Relaxed structures from a DFT study of EtSH adsorbed on α-cristobalite SiO2(101) with 4.9 single silanols per nm²

They can include metastable forms and reference structures, such as a clean host or a free molecule. Learned potentials proposed many of the starting structures, and made any amorphous part.

A slab (C2H22O64SSi32), relaxed in r2SCAN+rVV10 with the first 40 atoms held:
121
Lattice="12.8567 0 0 -2.0524 12.6918 0 0 0 29" pbc="T T F"
H 7.08 2.814 5
H 3.353 5.987 5
H -0.375 9.16 5
H 8.755 12.333 5
H 1.73 0.184 5.474
H 10.859 3.357 5.474
H 7.132 6.53 5.474
H 3.405 9.703 5.474
O 5.86 1.102 6.332
O 2.133 4.275 6.332
O 11.262 7.448 6.332
O 7.535 10.621 6.332
Si 6.589 2.542 6.355
Si 2.862 5.715 6.355
Si -0.866 8.888 6.355
Si 8.264 12.061 6.355
Si 2.254 0.294 6.843
O 9.267 0.518 6.773
Si 11.383 3.467 6.843
O 5.539 3.691 6.773
Si 7.656 6.64 6.843
O 1.812 6.864 6.773
Si 3.929 9.813 6.843
O 10.941 10.037 6.773
O 0 2.816 6.898
O 9.129 5.989 6.898
O 5.402 9.162 6.898
O 1.675 12.335 6.898
Si 5.232 0.017 7.345
O 2.383 1.84 7.29
Si 1.505 3.19 7.345
O 11.512 5.013 7.29
Si 10.634 6.363 7.345
O 7.785 8.186 7.29
Si 6.907 9.536 7.345
O 4.058 11.358 7.29
O 7.806 2.577 7.414
O 4.078 5.75 7.414
O 0.351 8.923 7.414
O 9.48 12.096 7.414
Si 9.105 1.717 7.853
O 10.406 2.675 7.863
Si 5.376 4.891 7.852
O 6.68 5.845 7.864
Si 1.652 8.065 7.852
O 2.952 9.023 7.864
Si 10.78 11.239 7.853
O -0.774 12.194 7.863
O 5.253 0.663 8.822
O 1.535 3.838 8.819
O 10.629 6.992 8.835
O 6.923 10.183 8.819
O 8.92 1.128 9.345
O 5.165 4.311 9.344
O 1.473 7.492 9.353
O 10.601 10.676 9.357
O 0.052 2.184 10.215
O 5.478 8.519 10.249
O 1.749 11.694 10.242
Si 4.581 0.424 10.262
Si 0.848 3.593 10.25
O 9.179 5.376 10.314
Si 9.974 6.786 10.297
Si 6.254 9.941 10.262
O 3.557 1.627 10.595
O -0.169 4.804 10.574
O 8.992 8.017 10.645
O 5.228 11.147 10.589
Si 9.387 1.355 10.881
Si 5.65 4.516 10.877
Si 1.949 7.703 10.888
Si 11.072 10.906 10.891
O 10.861 0.752 11.143
O 7.113 3.879 11.095
O 9.503 2.925 11.228
O 5.785 6.081 11.244
O 3.42 7.104 11.15
O -0.317 10.289 11.156
O 2.049 9.269 11.268
O -1.658 12.474 11.256
O 5.738 0.446 11.393
Si 12.403 1.151 11.366
O 1.997 3.608 11.388
Si 8.644 4.284 11.395
O 11.161 6.791 11.404
Si 4.974 7.467 11.384
O 7.415 9.983 11.382
Si 1.235 10.656 11.381
Si 3.323 2.749 11.742
Si -0.377 5.915 11.732
Si 5.007 12.27 11.738
O 8.334 0.569 11.828
O 4.591 3.746 11.831
O 0.893 6.913 11.827
Si 8.742 9.149 11.787
O 10.021 10.143 11.852
O -0.221 1.859 12.819
O 5.217 8.133 12.849
O 1.474 11.331 12.847
O 8.772 4.873 12.898
H 0.685 1.817 13.156
O 2.963 2.029 13.159
H -0.414 4.253 13.242
H 9.656 5.067 13.224
O -0.67 5.18 13.157
H 6.116 8.068 13.202
O 8.382 8.508 13.222
H 2.392 11.323 13.157
O 4.646 11.549 13.155
H 3.37 1.176 13.345
H -0.823 8.577 13.268
H 5.074 10.709 13.353
H 9.098 8.171 13.805
C -0.74 8.719 14.345
H 1.389 8.983 14.348
H -0.992 9.761 14.551
H 0.879 7.324 14.668
H 11.216 6.55 14.755
C 0.642 8.371 14.859
S 10.793 7.76 15.166
H 0.721 8.552 15.931

A slab (C2H22O64SSi32), relaxed in r2SCAN+rVV10 with the first 40 atoms held:
121
Lattice="12.8567 0 0 -2.0524 12.6918 0 0 0 29" pbc="T T F"
H 7.08 2.814 5
H 3.353 5.987 5
H -0.375 9.16 5
H 8.755 12.333 5
H 1.73 0.184 5.474
H 10.859 3.357 5.474
H 7.132 6.53 5.474
H 3.405 9.703 5.474
O 5.86 1.102 6.332
O 2.133 4.275 6.332
O 11.262 7.448 6.332
O 7.535 10.621 6.332
Si 6.589 2.542 6.355
Si 2.862 5.715 6.355
Si -0.866 8.888 6.355
Si 8.264 12.061 6.355
Si 2.254 0.294 6.843
O 9.267 0.518 6.773
Si 11.383 3.467 6.843
O 5.539 3.691 6.773
Si 7.656 6.64 6.843
O 1.812 6.864 6.773
Si 3.929 9.813 6.843
O 10.941 10.037 6.773
O 0 2.816 6.898
O 9.129 5.989 6.898
O 5.402 9.162 6.898
O 1.675 12.335 6.898
Si 5.232 0.017 7.345
O 2.383 1.84 7.29
Si 1.505 3.19 7.345
O 11.512 5.013 7.29
Si 10.634 6.363 7.345
O 7.785 8.186 7.29
Si 6.907 9.536 7.345
O 4.058 11.358 7.29
O 7.806 2.577 7.414
O 4.078 5.75 7.414
O 0.351 8.923 7.414
O 9.48 12.096 7.414
Si 9.107 1.718 7.852
O 10.406 2.677 7.864
Si 5.379 4.894 7.851
O 6.68 5.85 7.863
Si 1.651 8.064 7.853
O 2.952 9.021 7.863
Si 10.778 11.237 7.851
O -0.775 12.191 7.864
O 5.225 0.647 8.835
O 1.52 3.839 8.818
O 10.651 7.009 8.822
O 6.934 10.183 8.82
O 1.466 7.476 9.346
O 10.57 10.657 9.344
O 8.928 1.138 9.35
O 5.206 4.324 9.354
O 0.062 2.183 10.244
O 9.186 5.367 10.25
O 5.443 8.546 10.228
Si 4.569 0.445 10.296
Si 0.844 3.602 10.259
Si 9.977 6.781 10.264
Si 6.247 9.951 10.254
O 1.726 11.725 10.316
O 3.581 1.673 10.64
O -0.177 4.813 10.582
O 8.964 7.993 10.595
O 5.241 11.173 10.575
Si 9.404 1.363 10.884
Si 5.67 4.562 10.887
Si 1.932 7.704 10.882
Si 11.056 10.871 10.874
O 3.404 7.099 11.148
O -0.341 10.232 11.1
O 10.872 0.759 11.153
O 9.511 2.934 11.238
O 7.135 3.946 11.171
O 5.797 6.133 11.242
O 2.049 9.273 11.229
O -1.664 12.438 11.232
O 5.755 0.461 11.404
Si 12.426 1.128 11.379
O 2.002 3.638 11.383
Si 8.689 4.313 11.381
O 11.136 6.799 11.394
Si 4.947 7.499 11.37
O 7.396 9.964 11.392
Si 1.192 10.634 11.398
Si -0.398 5.931 11.736
Si 8.726 9.113 11.744
Si 5.024 12.283 11.733
O 8.343 0.592 11.834
Si 3.332 2.806 11.782
O 4.609 3.805 11.84
O 0.876 6.921 11.829
O 9.993 10.111 11.833
O -0.184 1.79 12.845
O 5.184 8.187 12.831
O 8.942 4.964 12.855
O 1.321 11.221 12.901
H 0.716 1.724 13.195
O 2.98 2.171 13.221
H 9.861 4.948 13.16
O -0.758 5.206 13.151
H 6.091 8.14 13.166
O 8.368 8.396 13.162
H 2.206 11.394 13.237
O 4.718 11.546 13.156
H 6.479 2.474 13.323
H 5.02 10.636 13.264
H -0.321 4.372 13.351
H 8.827 7.579 13.383
H 3.689 1.818 13.804
C 6.53 2.584 14.406
H 6.833 4.704 14.362
H 5.135 4.235 14.516
H 5.884 0.278 14.647
H 7.536 2.327 14.737
C 6.152 3.991 14.829
S 5.361 1.401 15.173
H 6.218 4.108 15.912

A slab (C2H22O64SSi32), relaxed in r2SCAN+rVV10 with the first 40 atoms held:
121
Lattice="12.8567 0 0 -2.0524 12.6918 0 0 0 29" pbc="T T F"
H 7.08 2.814 5
H 3.353 5.987 5
H -0.375 9.16 5
H 8.755 12.333 5
H 1.73 0.184 5.474
H 10.859 3.357 5.474
H 7.132 6.53 5.474
H 3.405 9.703 5.474
O 5.86 1.102 6.332
O 2.133 4.275 6.332
O 11.262 7.448 6.332
O 7.535 10.621 6.332
Si 6.589 2.542 6.355
Si 2.862 5.715 6.355
Si -0.866 8.888 6.355
Si 8.264 12.061 6.355
Si 2.254 0.294 6.843
O 9.267 0.518 6.773
Si 11.383 3.467 6.843
O 5.539 3.691 6.773
Si 7.656 6.64 6.843
O 1.812 6.864 6.773
Si 3.929 9.813 6.843
O 10.941 10.037 6.773
O 0 2.816 6.898
O 9.129 5.989 6.898
O 5.402 9.162 6.898
O 1.675 12.335 6.898
Si 5.232 0.017 7.345
O 2.383 1.84 7.29
Si 1.505 3.19 7.345
O 11.512 5.013 7.29
Si 10.634 6.363 7.345
O 7.785 8.186 7.29
Si 6.907 9.536 7.345
O 4.058 11.358 7.29
O 7.806 2.577 7.414
O 4.078 5.75 7.414
O 0.351 8.923 7.414
O 9.48 12.096 7.414
Si 1.646 8.064 7.848
Si 9.106 1.72 7.854
O 10.408 2.674 7.863
Si 5.377 4.892 7.852
O 6.679 5.847 7.865
O 2.954 9.014 7.866
Si 10.783 11.239 7.851
O -0.774 12.197 7.863
O 5.256 0.669 8.815
O 1.538 3.837 8.82
O 10.664 7.008 8.821
O 6.902 10.142 8.846
O 1.408 7.482 9.335
O 8.927 1.158 9.361
O 5.18 4.316 9.35
O 10.619 10.668 9.352
O 0.086 2.162 10.221
O 9.201 5.343 10.222
O 1.811 11.65 10.234
Si 4.604 0.398 10.26
Si 0.868 3.581 10.258
Si 9.994 6.755 10.26
Si 6.284 9.936 10.326
O 5.476 8.531 10.359
O 3.553 1.579 10.6
O -0.157 4.777 10.598
O 8.98 7.963 10.599
O 5.297 11.164 10.675
Si 9.409 1.378 10.893
Si 5.657 4.504 10.886
Si 1.922 7.658 10.858
Si -1.745 10.883 10.882
O 3.385 6.997 11.014
O 10.88 0.76 11.14
O 7.137 3.906 11.108
O -0.273 10.28 11.134
O 9.532 2.945 11.269
O 5.756 6.062 11.301
O 2.079 9.215 11.255
O -1.646 12.449 11.264
O 5.77 0.456 11.371
Si 12.429 1.132 11.367
O 2.026 3.589 11.389
Si 8.675 4.31 11.362
O 11.154 6.762 11.386
Si 4.897 7.43 11.389
O 7.481 9.941 11.415
Si 1.285 10.616 11.376
Si 3.338 2.71 11.741
Si -0.389 5.895 11.749
O 4.619 3.694 11.829
O 0.887 6.887 11.836
Si 8.81 9.082 11.759
O 10.061 10.103 11.826
Si 5.036 12.309 11.799
O 8.369 0.611 11.861
O -0.199 1.824 12.83
O 8.85 5.02 12.821
O 1.533 11.292 12.836
O 5.028 8.101 12.862
H 0.713 1.798 13.155
O 2.974 2 13.162
H 9.75 5.04 13.173
O -0.733 5.168 13.164
H 8.498 7.428 13.228
O 8.679 8.375 13.213
H 2.444 11.263 13.168
O 4.648 11.692 13.238
H -0.411 4.268 13.288
H 8.29 11.745 13.287
H 3.382 1.148 13.351
H 4.751 7.594 13.627
H 5.358 11.325 13.815
C 8.358 11.838 14.371
H 10.485 12.114 14.393
H 7.39 9.661 14.548
H 10.145 0.175 14.621
H 9.982 10.442 14.658
C 9.74 11.481 14.882
S 7.033 10.825 15.123
H 9.811 11.629 15.96

A slab (C2H22O64SSi32), relaxed in r2SCAN+rVV10 with the first 40 atoms held:
121
Lattice="12.8567 0 0 -2.0524 12.6918 0 0 0 29" pbc="T T F"
H 7.08 2.814 5
H 3.353 5.987 5
H -0.375 9.16 5
H 8.755 12.333 5
H 1.73 0.184 5.474
H 10.859 3.357 5.474
H 7.132 6.53 5.474
H 3.405 9.703 5.474
O 5.86 1.102 6.332
O 2.133 4.275 6.332
O 11.262 7.448 6.332
O 7.535 10.621 6.332
Si 6.589 2.542 6.355
Si 2.862 5.715 6.355
Si -0.866 8.888 6.355
Si 8.264 12.061 6.355
Si 2.254 0.294 6.843
O 9.267 0.518 6.773
Si 11.383 3.467 6.843
O 5.539 3.691 6.773
Si 7.656 6.64 6.843
O 1.812 6.864 6.773
Si 3.929 9.813 6.843
O 10.941 10.037 6.773
O 0 2.816 6.898
O 9.129 5.989 6.898
O 5.402 9.162 6.898
O 1.675 12.335 6.898
Si 5.232 0.017 7.345
O 2.383 1.84 7.29
Si 1.505 3.19 7.345
O 11.512 5.013 7.29
Si 10.634 6.363 7.345
O 7.785 8.186 7.29
Si 6.907 9.536 7.345
O 4.058 11.358 7.29
O 7.806 2.577 7.414
O 4.078 5.75 7.414
O 0.351 8.923 7.414
O 9.48 12.096 7.414
Si 9.102 1.718 7.849
Si 5.376 4.892 7.848
O 10.407 2.671 7.866
O 6.681 5.845 7.865
Si 1.653 8.066 7.853
O 2.954 9.023 7.862
Si 10.78 11.238 7.854
O -0.775 12.193 7.863
O 5.273 0.667 8.818
O 1.508 3.816 8.835
O 10.658 6.982 8.834
O 6.936 10.181 8.823
O 8.881 1.134 9.34
O 5.16 4.315 9.341
O 1.485 7.505 9.357
O 10.592 10.666 9.354
O 5.533 8.484 10.24
O 1.757 11.686 10.203
Si 4.593 0.409 10.25
O 0.058 2.19 10.302
Si 0.861 3.596 10.297
O 9.205 5.35 10.301
Si 10.015 6.753 10.292
Si 6.286 9.916 10.27
O 3.572 1.609 10.586
O -0.127 4.823 10.646
O 9.006 7.974 10.612
O 5.246 11.104 10.618
Si 9.38 1.328 10.865
Si 5.668 4.499 10.865
Si 1.976 7.727 10.886
Si 11.078 10.883 10.885
O 10.844 0.69 11.065
O 7.133 3.85 11.051
O 3.446 7.111 11.129
O -0.303 10.273 11.116
O 9.502 2.886 11.265
O 5.808 6.057 11.266
O 2.093 9.296 11.26
O -1.667 12.449 11.259
O 5.751 0.415 11.383
Si 12.368 1.112 11.387
O 2.041 3.584 11.405
Si 8.665 4.266 11.375
O 11.177 6.773 11.412
Si 4.999 7.451 11.378
O 7.447 9.956 11.395
Si 1.24 10.66 11.353
Si 5.013 12.24 11.747
O 8.337 0.549 11.836
Si 3.36 2.718 11.75
O 4.63 3.719 11.831
Si -0.33 5.956 11.797
O 0.927 6.967 11.843
Si 8.771 9.097 11.755
O 10.039 10.095 11.845
O 8.873 4.934 12.841
O 5.236 8.13 12.841
O 1.449 11.384 12.803
O 12.431 1.73 12.884
H 3.241 1.022 13.203
H 0.43 1.989 13.24
O 3.107 1.978 13.175
H 6.146 8.1 13.168
O 8.413 8.382 13.175
H 2.341 11.325 13.172
O 4.668 11.55 13.182
H 6.558 2.412 13.304
O -0.454 5.312 13.273
H 8.872 7.564 13.39
H 5.043 10.681 13.361
H 11.621 4.783 13.452
H 8.748 4.303 13.588
H 8.855 1.633 14.131
C 6.596 2.431 14.393
H 6.164 4.549 14.517
H 4.759 3.494 14.694
H 6.215 1.484 14.776
S 8.343 2.593 14.92
C 5.813 3.608 14.945
H 5.903 3.671 16.031
